Relaxed point defects in SmSrInS3Se (Pnma)

Each is one defect in a periodic cell, named by the atoms that it adds and removes. Nearby atoms may have rearranged, and its site needn't be the most stable one. Unless it was free, the lattice is the bulk crystal's, which may come from another functional.

In in place of one Se atom (In13S36Se11Sm12Sr12, charge -2, atomic moments summing to 0.6 μB), loosely relaxed in r2SCAN+rVV10:
84
Lattice="11.6251 0 0 0 11.8292 0 0 0 14.6277" pbc="T T T"
Se 1.677 2.967 0.209
Se 1.664 6.891 0.201
Se 1.669 10.829 0.2
S 4.886 10.854 1.337
S 4.891 2.946 1.361
S 4.891 6.894 1.38
Sr 7.073 0.985 1.482
Sr 7.043 4.924 1.537
Sr 7.037 8.875 1.528
In 10.974 2.988 1.664
In 10.952 6.892 1.685
In 10.974 10.814 1.671
Sm 3.059 0.979 2.231
Sm 3.1 4.912 2.288
Sm 3.093 8.879 2.27
S 0.218 0.988 2.949
S 8.748 2.973 2.914
S 8.706 6.903 2.934
S 8.742 10.828 2.916
S 0.267 4.943 2.988
S 0.263 8.843 2.976
S 2.851 10.846 4.206
S 6.274 0.995 4.294
S 2.895 2.932 4.264
S 2.915 6.894 4.317
S 6.039 4.91 4.361
S 6.034 8.891 4.351
Sm 8.988 0.984 4.965
Sm 8.952 4.931 5.029
Sm 8.933 8.87 5.04
In 5.212 2.891 5.687
In 5.127 6.901 5.69
In 5.159 10.899 5.667
Sr 1.279 0.973 5.764
Sr 1.31 4.918 5.82
Sr 1.306 8.874 5.81
S 10.776 10.842 5.846
S 10.782 2.947 5.85
S 10.735 6.898 5.91
Se 7.744 3.213 7.113
Se 7.495 6.898 7.096
Se 7.743 10.612 7.117
In 4.274 0.902 7.613
Se 4.002 4.975 7.585
Se 3.981 8.685 7.569
S 0.868 0.995 8.676
S 0.846 4.962 8.719
S 0.835 8.83 8.715
Sr 10.36 2.977 8.778
Sr 10.272 6.902 8.799
Sr 10.351 10.828 8.771
In 6.702 1.047 8.938
In 6.42 4.915 8.948
In 6.407 8.915 8.92
Sm 2.694 6.888 9.579
Sm 2.616 2.98 9.662
Sm 2.549 10.811 9.687
S 5.364 10.869 10.168
S 8.792 0.984 10.333
S 5.461 2.992 10.28
S 8.683 4.91 10.307
S 5.605 6.918 10.318
S 8.669 8.903 10.306
S 11.395 2.964 11.619
S 11.306 6.903 11.638
S 11.414 10.842 11.608
S 2.863 0.992 11.708
S 2.885 4.948 11.709
S 2.875 8.836 11.711
Sm 8.479 6.905 12.304
Sm 8.552 2.976 12.358
Sm 8.579 10.831 12.371
In 0.643 4.951 12.945
In 0.653 0.991 12.976
In 0.641 8.85 12.953
Sr 4.572 2.96 13.089
Sr 4.568 6.9 13.11
Sr 4.571 10.846 13.055
S 6.747 0.978 13.189
S 6.727 8.898 13.238
S 6.732 4.923 13.258
Se 9.932 0.985 14.372
Se 9.929 4.918 14.406
Se 9.925 8.879 14.405

In in place of one Sr atom (In13S36Se12Sm12Sr11, charge +1), relaxed in r2SCAN+rVV10:
84
Lattice="11.6251 0 0 0 11.8292 0 0 0 14.6277" pbc="T T T"
Se 1.665 2.953 0.206
Se 1.664 10.843 0.204
Se 1.681 6.896 0.259
S 4.848 2.961 1.434
S 4.848 6.9 1.429
S 4.849 10.839 1.432
Sr 7.046 0.985 1.507
Sr 7.036 4.927 1.519
Sr 7.036 8.872 1.518
In 10.92 2.979 1.643
In 10.92 10.82 1.645
In 10.953 6.898 1.672
Sm 3.087 0.984 2.292
Sm 3.061 4.932 2.315
Sm 3.061 8.868 2.315
S 0.278 0.984 2.971
S 8.709 2.951 2.966
S 0.223 4.913 3.013
S 8.698 6.901 2.966
S 0.223 8.883 3.012
S 8.708 10.85 2.967
S 6.062 0.985 4.341
S 6.03 4.895 4.344
S 6.031 8.899 4.343
S 2.891 6.9 4.382
S 2.825 2.802 4.499
S 2.825 10.996 4.496
Sm 8.841 0.984 5.046
Sm 8.94 4.925 5.002
Sm 8.938 8.871 5.003
In 0.999 0.986 5.532
In 5.154 6.898 5.638
In 5.154 2.932 5.7
In 5.155 10.865 5.697
Sr 1.269 4.898 5.845
Sr 1.27 8.901 5.845
S 10.773 2.846 5.879
S 10.714 6.899 5.925
S 10.775 10.951 5.878
Se 7.602 3.021 7.08
Se 7.502 6.904 7.087
Se 7.598 10.785 7.077
Se 4.142 4.927 7.532
Se 4.141 8.872 7.533
Se 4.338 0.985 7.585
S 1.093 0.986 8.221
S 0.931 4.923 8.731
S 0.93 8.879 8.729
Sr 10.407 2.941 8.797
Sr 10.38 6.9 8.832
Sr 10.405 10.859 8.795
In 6.546 0.987 9.042
In 6.514 4.942 8.983
In 6.513 8.858 8.984
Sm 2.788 2.972 9.523
Sm 2.786 10.83 9.523
Sm 2.721 6.902 9.601
S 8.758 0.984 10.273
S 5.597 2.986 10.317
S 8.741 4.922 10.277
S 5.563 6.9 10.298
S 8.742 8.877 10.277
S 5.596 10.818 10.315
S 2.86 0.985 11.567
S 11.339 2.929 11.631
S 11.342 10.88 11.628
S 2.894 4.916 11.654
S 11.357 6.903 11.666
S 2.894 8.882 11.654
Sm 8.498 2.968 12.339
Sm 8.504 6.902 12.338
Sm 8.499 10.832 12.34
In 0.655 4.911 12.932
In 0.654 8.897 12.93
In 0.655 0.99 12.966
Sr 4.53 2.952 13.118
Sr 4.534 6.901 13.131
Sr 4.53 10.849 13.117
S 6.713 0.985 13.226
S 6.715 4.93 13.245
S 6.715 8.87 13.246
Se 9.932 4.929 14.415
Se 9.933 8.877 14.411
Se 9.927 0.985 14.457

In in place of one Sm atom (In13S36Se12Sm11Sr12, charge -2), relaxed in r2SCAN+rVV10:
84
Lattice="11.6251 0 0 0 11.8292 0 0 0 14.6277" pbc="T T T"
Se 1.577 3.051 0.117
Se 1.572 10.748 0.112
Se 1.714 6.897 0.247
S 4.931 10.705 1.348
S 4.931 3.093 1.352
S 4.882 6.9 1.418
Sr 6.916 0.984 1.547
Sr 7.074 4.976 1.477
Sr 7.073 8.826 1.478
In 10.911 2.962 1.671
In 10.982 6.901 1.658
In 10.917 10.837 1.674
In 2.96 0.989 2.184
Sm 3.113 4.892 2.285
Sm 3.112 8.91 2.287
S 8.66 3.006 2.936
S 8.665 10.794 2.932
S 0.245 4.917 2.993
S 8.755 6.903 2.976
S 0.249 8.881 2.994
S 11.515 0.986 3.135
S 6.197 0.986 4.405
S 2.96 3.041 4.432
S 6.14 4.957 4.365
S 2.94 6.901 4.353
S 6.142 8.845 4.367
S 2.962 10.761 4.436
Sm 9.05 0.982 4.906
Sm 8.95 4.929 5.017
Sm 8.95 8.871 5.018
In 5.182 2.965 5.609
In 5.183 10.839 5.614
Sr 1.339 0.985 5.727
In 5.163 6.902 5.656
Sr 1.286 4.948 5.822
Sr 1.288 8.85 5.823
S 10.746 2.975 5.92
S 10.725 6.9 5.94
S 10.75 10.821 5.92
Se 7.517 2.99 7.134
Se 7.535 6.906 7.131
Se 7.524 10.825 7.128
Se 4.149 0.985 7.54
Se 4.134 4.951 7.56
Se 4.14 8.848 7.558
S 0.942 0.987 8.662
S 0.924 4.931 8.725
S 0.926 8.872 8.725
Sr 10.369 2.95 8.809
Sr 10.382 6.902 8.845
Sr 10.369 10.853 8.808
In 6.493 0.985 8.968
In 6.503 4.924 8.984
In 6.505 8.877 8.986
Sm 2.737 2.96 9.574
Sm 2.746 6.901 9.591
Sm 2.738 10.845 9.573
S 8.707 0.985 10.278
S 5.561 2.952 10.302
S 8.736 4.926 10.288
S 5.587 6.901 10.309
S 8.736 8.875 10.286
S 5.563 10.848 10.304
S 2.875 0.985 11.646
S 11.312 2.949 11.617
S 2.903 4.929 11.639
S 2.904 8.874 11.638
S 11.311 10.86 11.619
S 11.366 6.901 11.691
Sm 8.505 2.957 12.351
Sm 8.5 6.902 12.352
Sm 8.503 10.844 12.351
In 0.628 0.99 12.954
In 0.648 4.897 12.971
In 0.645 8.907 12.967
Sr 4.526 2.957 13.133
Sr 4.525 6.902 13.138
Sr 4.527 10.846 13.132
S 6.702 0.987 13.232
S 6.702 4.935 13.19
S 6.704 8.865 13.191
Se 9.885 0.99 14.406
Se 9.862 4.964 14.428
Se 9.865 8.843 14.427

In in place of one Sm atom (In13S36Se12Sm11Sr12, charge -1, atomic moments summing to 0.7 μB), loosely relaxed in r2SCAN+rVV10:
84
Lattice="11.6251 0 0 0 11.8292 0 0 0 14.6277" pbc="T T T"
Se 1.603 3.01 0.139
Se 1.603 10.786 0.137
Se 1.692 6.898 0.236
S 4.874 2.993 1.393
S 4.866 6.901 1.405
S 4.873 10.808 1.393
Sr 6.987 0.985 1.528
Sr 7.05 4.944 1.501
Sr 7.048 8.856 1.503
In 10.935 2.958 1.658
In 10.955 6.898 1.654
In 10.936 10.839 1.656
In 3.111 0.985 2.343
Sm 3.073 4.903 2.263
Sm 3.072 8.896 2.263
S 8.695 2.986 2.94
S 8.696 10.815 2.938
S 0.243 4.923 2.99
S 8.73 6.901 2.966
S 0.242 8.873 2.988
S 0.058 0.983 3.062
S 2.932 6.902 4.336
S 6.199 0.986 4.391
S 2.956 2.971 4.373
S 6.126 4.943 4.359
S 6.128 8.859 4.363
S 2.957 10.83 4.373
Sm 9.043 0.984 4.932
Sm 8.948 4.927 5.019
Sm 8.95 8.869 5.02
In 5.186 2.955 5.622
In 5.186 10.85 5.624
In 5.162 6.902 5.651
Sr 1.309 0.984 5.769
Sr 1.289 4.935 5.809
Sr 1.289 8.864 5.81
S 10.748 2.971 5.919
S 10.731 6.898 5.929
S 10.748 10.826 5.919
Se 7.527 2.984 7.134
Se 7.533 6.906 7.119
Se 7.53 10.833 7.131
Se 4.147 0.985 7.519
Se 4.131 4.937 7.524
Se 4.134 8.866 7.524
S 0.933 0.987 8.683
S 0.924 4.931 8.715
S 0.926 8.871 8.715
Sr 10.366 2.956 8.818
Sr 10.377 6.902 8.842
Sr 10.366 10.847 8.816
In 6.492 0.988 8.975
In 6.502 4.922 8.977
In 6.503 8.881 8.977
Sm 2.727 2.961 9.579
Sm 2.733 6.901 9.586
Sm 2.728 10.844 9.579
S 8.708 0.986 10.283
S 5.551 2.959 10.296
S 8.724 4.931 10.295
S 5.567 6.901 10.288
S 8.724 8.871 10.294
S 5.553 10.847 10.296
S 2.877 0.986 11.644
S 11.318 2.952 11.634
S 2.891 4.927 11.646
S 2.892 8.874 11.644
S 11.315 10.854 11.631
S 11.355 6.905 11.689
Sm 8.499 2.956 12.351
Sm 8.499 6.901 12.36
Sm 8.498 10.847 12.351
In 0.636 0.986 12.951
In 0.646 4.902 12.972
In 0.645 8.906 12.968
Sr 4.521 2.95 13.13
Sr 4.526 6.901 13.118
Sr 4.521 10.852 13.129
S 6.698 0.986 13.231
S 6.694 4.928 13.216
S 6.695 8.873 13.217
Se 9.889 0.992 14.408
Se 9.876 4.949 14.429
Se 9.877 8.856 14.43

Sm in place of one Sr atom (In24S72Se24Sm25Sr23, charge +1), relaxed in r2SCAN+rVV10:
168
Lattice="-11.6251 -11.8292 0 11.6251 -11.8292 0 -11.6251 0 14.6277" pbc="T T T"
Se 1.693 -20.711 0.229
Se 1.695 -16.776 0.213
Se -9.932 -12.81 0.229
Se 1.692 -12.819 0.191
Se 1.693 -8.873 0.191
Se 1.694 -4.917 0.213
S -6.732 -16.754 1.41
S 4.893 -16.76 1.41
S -6.74 -12.819 1.427
S 4.898 -12.816 1.397
S -6.739 -8.867 1.427
S 4.898 -8.871 1.397
Sr -4.551 -18.73 1.512
Sr -4.553 -14.786 1.516
Sr 7.074 -14.787 1.512
Sr -4.553 -10.844 1.516
Sr 7.076 -10.844 1.513
Sr -4.553 -6.901 1.516
In -0.652 -20.695 1.684
In -0.659 -16.758 1.674
In -0.662 -12.815 1.671
In -0.662 -8.874 1.671
In -0.659 -4.932 1.674
In -0.652 -0.995 1.683
Sm -8.53 -14.793 2.295
Sm 3.099 -14.784 2.275
Sm -8.52 -10.843 2.28
Sm 3.107 -10.844 2.28
Sm -8.53 -6.894 2.295
Sm 3.1 -6.903 2.276
S -2.883 -20.706 2.981
S 0.26 -18.726 3.01
S -2.897 -16.756 2.976
S 0.27 -14.786 2.98
S -2.898 -12.815 2.973
S -11.332 -10.845 3.032
S 0.275 -10.845 2.976
S -2.898 -8.873 2.972
S 0.271 -6.904 2.98
S -2.897 -4.932 2.977
S 0.26 -2.964 3.01
S -2.883 -0.981 2.982
S -5.509 -18.728 4.346
S -5.567 -14.77 4.342
S 2.928 -12.816 4.347
S -5.563 -10.844 4.341
S 6.093 -10.844 4.34
S 2.929 -8.872 4.348
S -5.568 -6.916 4.342
S -5.508 -2.959 4.347
S -8.698 -16.767 4.353
S 2.927 -16.749 4.353
S -8.758 -12.762 4.403
S -8.759 -8.925 4.403
Sm -2.673 -18.73 5.019
Sm -2.715 -14.786 5.039
Sm -14.341 -10.844 5.04
Sm -2.716 -10.844 5.038
Sm -2.715 -6.903 5.04
Sm -2.672 -2.958 5.019
In -6.456 -20.696 5.643
In -6.462 -16.762 5.649
In 5.168 -12.819 5.643
In -6.462 -4.925 5.649
In -6.479 -12.807 5.672
In -6.479 -8.88 5.672
Sr -10.336 -14.821 5.83
Sr 1.265 -14.776 5.807
Sm -10.39 -10.844 5.769
Sr 1.265 -10.844 5.802
Sr -10.336 -6.866 5.83
Sr 1.265 -6.912 5.807
S -0.91 -16.759 5.925
S -0.924 -12.816 5.925
S -12.435 -12.75 5.894
S -12.435 -8.939 5.895
S -0.925 -8.873 5.924
S -0.91 -4.931 5.925
Se -4.056 -20.688 7.099
Se -4.112 -16.743 7.117
Se -15.681 -12.823 7.1
Se -4.129 -12.791 7.132
Se -4.129 -8.891 7.131
Se -4.111 -4.939 7.117
Se -7.482 -18.743 7.512
Se -7.506 -14.79 7.521
Se -7.6 -10.846 7.469
Se 4.166 -10.846 7.508
Se -7.507 -6.902 7.52
Se -7.482 -2.949 7.512
S -10.722 -10.843 8.572
S -10.694 -18.736 8.717
S -10.717 -14.795 8.721
S 0.931 -14.779 8.717
S 0.944 -10.843 8.713
S -10.717 -6.89 8.721
Sr -12.884 -16.774 8.832
Sr -1.26 -16.742 8.832
Sr -12.896 -12.825 8.809
Sr -1.249 -12.808 8.837
Sr -12.897 -8.862 8.809
Sr -1.249 -8.879 8.837
In -5.14 -18.721 8.99
In -5.146 -14.788 8.99
In -16.752 -10.844 8.989
In -5.14 -10.844 8.989
In -5.146 -6.901 8.99
In -5.14 -2.967 8.99
Sm -8.897 -20.701 9.602
Sm -8.914 -16.762 9.606
Sm -8.928 -12.823 9.584
Sm 2.728 -12.815 9.602
Sm -8.928 -8.863 9.584
Sm -8.914 -4.925 9.605
S -6.063 -20.7 10.293
S -6.083 -16.755 10.297
S -14.537 -14.795 10.283
S -2.916 -14.776 10.29
S -17.688 -12.817 10.293
S -6.11 -12.807 10.266
S -14.528 -10.844 10.279
S -2.91 -10.844 10.299
S -6.11 -8.882 10.266
S -14.537 -6.893 10.283
S -2.916 -6.912 10.29
S -6.083 -4.933 10.297
S -11.889 -12.805 11.628
S -8.747 -10.844 11.63
S -11.888 -8.879 11.628
S -8.719 -22.673 11.673
S -11.89 -20.701 11.67
S -8.725 -18.733 11.673
S -11.894 -16.757 11.658
S -8.728 -14.785 11.661
S -0.266 -12.813 11.67
S -8.729 -6.902 11.661
S -11.894 -4.928 11.657
S -8.725 -2.954 11.673
Sm -14.726 -12.817 12.346
Sm -14.726 -8.871 12.346
Sm -14.728 -16.76 12.354
Sm -3.103 -16.757 12.354
Sm -3.091 -12.817 12.366
Sm -3.09 -8.871 12.366
In -10.954 -22.672 12.969
In -10.961 -18.723 12.967
In -10.964 -14.776 12.951
In -10.968 -10.843 12.96
In -10.965 -6.909 12.952
In -10.961 -2.963 12.967
Sr -7.073 -16.755 13.128
Sr -18.692 -12.817 13.132
Sr -7.074 -12.808 13.111
Sr -18.692 -8.871 13.133
Sr -7.074 -8.879 13.111
Sr -7.073 -4.932 13.128
S -16.518 -14.789 13.236
S -4.895 -14.78 13.23
S -16.518 -10.844 13.234
S -4.885 -10.844 13.232
S -16.518 -6.9 13.236
S -4.895 -6.908 13.229
Se -13.315 -18.726 14.444
Se -13.31 -14.779 14.426
Se -13.317 -10.842 14.427
Se -13.311 -6.904 14.426
Se -13.316 -2.957 14.444
Se -1.671 -10.842 14.476

Sr in place of one Sm atom (In24S72Se24Sm23Sr25, charge -1), relaxed in r2SCAN+rVV10:
168
Lattice="-11.6251 -11.8292 0 11.6251 -11.8292 0 -11.6251 0 14.6277" pbc="T T T"
Se 1.611 -20.645 0.141
Se -10.013 -12.876 0.141
Se 1.684 -16.742 0.197
Se 1.683 -12.809 0.199
Se 1.683 -8.884 0.199
Se 1.684 -4.95 0.196
S -6.738 -16.777 1.401
S 4.887 -16.738 1.401
S -6.707 -12.912 1.358
S 4.889 -12.81 1.394
S 4.889 -8.877 1.394
S -6.707 -8.775 1.357
Sr -4.563 -18.724 1.497
Sr -4.543 -14.808 1.491
Sr 7.063 -14.792 1.497
Sr -4.625 -10.844 1.516
Sr 7.068 -10.844 1.499
Sr -4.543 -6.88 1.491
In -0.693 -20.694 1.666
In -0.662 -16.764 1.671
In -0.676 -12.812 1.665
In -0.676 -8.877 1.665
In -0.662 -4.926 1.671
In -0.693 -0.995 1.666
Sm -8.507 -14.782 2.297
Sm 3.093 -14.78 2.275
Sr -8.582 -10.844 2.274
Sm 3.093 -10.844 2.276
Sm -8.506 -6.905 2.297
Sm 3.093 -6.907 2.275
S -2.93 -20.676 2.957
S 0.266 -18.736 2.977
S -2.896 -16.762 2.968
S 0.26 -14.782 2.975
S -2.909 -12.813 2.957
S 0.262 -10.845 2.977
S -2.909 -8.875 2.957
S 0.261 -6.908 2.975
S -2.896 -4.926 2.968
S 0.266 -2.954 2.977
S -2.93 -1.012 2.957
S -11.571 -10.845 3.061
S -5.543 -18.731 4.338
S -8.71 -16.781 4.35
S 2.915 -16.736 4.349
S -5.531 -14.804 4.341
S 2.919 -12.808 4.346
S 6.106 -10.844 4.335
S 2.919 -8.879 4.346
S -5.533 -6.883 4.34
S -5.542 -2.956 4.338
S -8.714 -12.895 4.42
S -5.526 -10.844 4.357
S -8.714 -8.792 4.42
Sm -2.715 -18.728 5.033
Sm -2.712 -14.786 5.029
Sm -14.27 -10.844 4.973
Sm -2.715 -10.844 5.023
Sm -2.713 -6.902 5.029
Sm -2.715 -2.961 5.033
In -6.466 -20.708 5.638
In -6.479 -16.765 5.646
In -6.484 -12.825 5.629
In 5.159 -12.808 5.638
In -6.483 -8.862 5.63
In -6.479 -4.922 5.646
Sr -10.371 -14.822 5.822
Sr 1.256 -14.773 5.802
Sr -10.341 -10.844 5.793
Sr 1.26 -10.844 5.802
Sr -10.371 -6.866 5.821
Sr 1.257 -6.915 5.802
S -0.925 -16.746 5.919
S -12.533 -12.835 5.917
S -0.923 -12.809 5.907
S -12.533 -8.855 5.916
S -0.923 -8.88 5.908
S -0.925 -4.944 5.919
Se -4.119 -20.703 7.111
Se -4.123 -16.769 7.118
Se -15.743 -12.807 7.111
Se -4.132 -12.824 7.112
Se -4.132 -8.857 7.112
Se -4.124 -4.914 7.118
Se -7.511 -18.743 7.512
Se -7.506 -14.81 7.531
Se -7.504 -10.847 7.53
Se 4.115 -10.846 7.506
Se -7.506 -6.882 7.531
Se -7.511 -2.948 7.512
S -10.715 -18.727 8.706
S -10.717 -14.789 8.722
S 0.91 -14.787 8.707
S -10.707 -10.843 8.703
S 0.908 -10.843 8.706
S -10.718 -6.897 8.722
Sr -12.895 -16.76 8.825
Sr -1.27 -16.756 8.824
Sr -12.891 -12.808 8.819
Sr -1.275 -12.817 8.809
Sr -12.891 -8.88 8.819
Sr -1.275 -8.87 8.81
In -5.15 -18.738 8.978
In -5.16 -14.796 8.985
In -16.775 -10.844 8.973
In -5.161 -10.844 8.978
In -5.16 -6.892 8.985
In -5.15 -2.95 8.977
Sm -8.922 -20.7 9.588
Sm -8.913 -16.76 9.589
Sm -8.916 -12.818 9.587
Sm 2.704 -12.816 9.589
Sm -8.916 -8.868 9.587
Sm -8.914 -4.926 9.589
S -6.088 -20.707 10.286
S -6.08 -16.772 10.299
S -14.541 -14.78 10.277
S -2.926 -14.786 10.274
S -17.713 -12.811 10.286
S -6.085 -12.818 10.295
S -14.546 -10.844 10.282
S -2.932 -10.844 10.269
S -6.086 -8.87 10.295
S -14.54 -6.907 10.276
S -2.926 -6.902 10.274
S -6.081 -4.916 10.298
S -11.926 -20.706 11.625
S -11.903 -12.814 11.649
S -0.301 -12.808 11.624
S -11.902 -8.872 11.649
S -8.741 -22.673 11.658
S -8.74 -18.73 11.651
S -11.902 -16.762 11.653
S -8.734 -14.792 11.658
S -8.744 -10.844 11.654
S -8.734 -6.896 11.658
S -11.902 -4.924 11.653
S -8.739 -2.957 11.651
Sm -14.742 -16.764 12.339
Sm -3.117 -16.753 12.339
Sm -14.734 -12.815 12.349
Sm -3.122 -12.814 12.341
Sm -14.733 -8.873 12.348
Sm -3.122 -8.874 12.341
In -10.987 -22.672 12.945
In -10.986 -18.748 12.952
In -10.966 -14.788 12.958
In -10.978 -10.843 12.96
In -10.967 -6.898 12.958
In -10.986 -2.938 12.951
Sr -7.087 -16.766 13.122
Sr -18.705 -12.823 13.116
Sr -7.092 -12.816 13.116
Sr -18.705 -8.864 13.115
Sr -7.092 -8.871 13.117
Sr -7.087 -4.922 13.122
S -16.52 -14.795 13.21
S -4.919 -14.786 13.217
S -16.533 -10.844 13.225
S -4.919 -10.844 13.221
S -16.52 -6.894 13.21
S -4.919 -6.903 13.217
Se -13.355 -18.701 14.423
Se -13.322 -14.782 14.425
Se -13.334 -10.842 14.428
Se -1.725 -10.841 14.406
Se -13.322 -6.902 14.425
Se -13.355 -2.983 14.422
